Relaxed structures from a DFT study of gaseous SeHBr; name: bromohydridoselenium

They can include metastable forms and fragments. An ion may have rearranged or come apart. Learned potentials proposed many of the starting structures.

The neutral form of SeHBr (1 Br, 1 H and 1 Se atoms, singlet), relaxed in ωB97X-D3(BJ):
3
pbc="F F F"
Se -0.782 0.336 -0.214
H -0.712 -1.013 0.354
Br 1.495 0.676 -0.14

The cation of SeHBr (1 Br, 1 H and 1 Se atoms, charge +1, doublet), relaxed in ωB97X-D3(BJ):
3
pbc="F F F"
Se -0.754 0.326 -0.18
H -0.66 -1.032 0.399
Br 1.415 0.706 -0.219

The anion of SeHBr (1 Br, 1 H and 1 Se atoms, charge -1, doublet), relaxed in ωB97X-D3(BJ):
3
pbc="F F F"
Se 0.673 0.902 0.084
H 0.072 0.297 1.271
Br -0.745 -1.199 -1.355
